Crystal record: Mg2AgAlS4 (Ama2)

This crystal was built from Mg2AgAlS4 (I-42m; itself a constructed crystal) by rearranging the Mg and Ag atoms into a pattern of space group Ama2.

How was it computed?
HSE06: hybrid DFT (VASP), gave the structure
r2SCAN: meta-GGA DFT (VASP), relaxed for itself

Computing times, on virtual CPUs of a shared Intel Xeon server
Method | k-points | One run
HSE06 (VASP) | 3×3×2 | 4.9 min on 12 CPUs
r2SCAN (VASP) | 4×4×3 | 4.6 min on 1 CPU
TPSS (VASP) | 4×4×3 | 9.4 min on 1 CPU
SCAN0 (VASP) | 2×2×2 | 4.5 min on 4 CPUs
One run is the wall time to compute the 16-atom cell from scratch, at fixed geometry with those k-points, plus any analysis of its bands, orbitals and charges, which differs between methods. Semilocal runs correct the energies, forces and stresses of HSE06 (VASP) for a coarse k-mesh, and a single run's time leaves them out.

The formation energy's elemental references include the S8 molecule. The HSE06 k-mesh is coarse, which can put its gap about 0.05 eV off.

What does the calculation predict?
Method | Band gap (eV) | Formation energy (eV/atom) | Volume per atom (Å³)
HSE06 | 2.52 | −1.190 | 22.05
r2SCAN | 1.97 | −1.258 | 21.95

In HSE06 the gap is direct in this ordered cell; the valence edge is mainly S p and Ag d. SCAN0 typically makes a semiconductor's gap 0.7 eV too wide. The hybrid SCAN0 in the program VASP disagrees on the band gap, giving 3.50 eV.

What is known of its stability?
At 0 K, the machine-learned potential PET-MAD-S 1.6 finds no imaginary vibration in a supercell of 64 atoms. In HSE06 another ordering, of space group Fmm2, lies 39 meV/atom lower.

Where are the atoms?
The crystal is orthorhombic (Ama2). Its primitive cell in fractional coordinates:
a, b, c = 6.902, 6.902, 7.906 Å; α, β, γ = 90°, 90°, 69.55°
Mg 0.9978 0.4978 0.25
Mg 0.9978 0.4978 0.75
Mg 0.9979 0.0041 0
Mg 0.5041 0.4979 0.5
Ag 0.5009 0.0009 0.75
Ag 0.5009 0.0009 0.25
Al 0.5119 0.4888 0
Al 0.9888 0.0119 0.5
S 0.1499 0.6134 0
S 0.6484 0.1261 0.5
S 0.11 0.121 0.2658
S 0.621 0.61 0.7658
S 0.6261 0.1484 0
S 0.1134 0.6499 0.5
S 0.621 0.61 0.2342
S 0.11 0.121 0.7342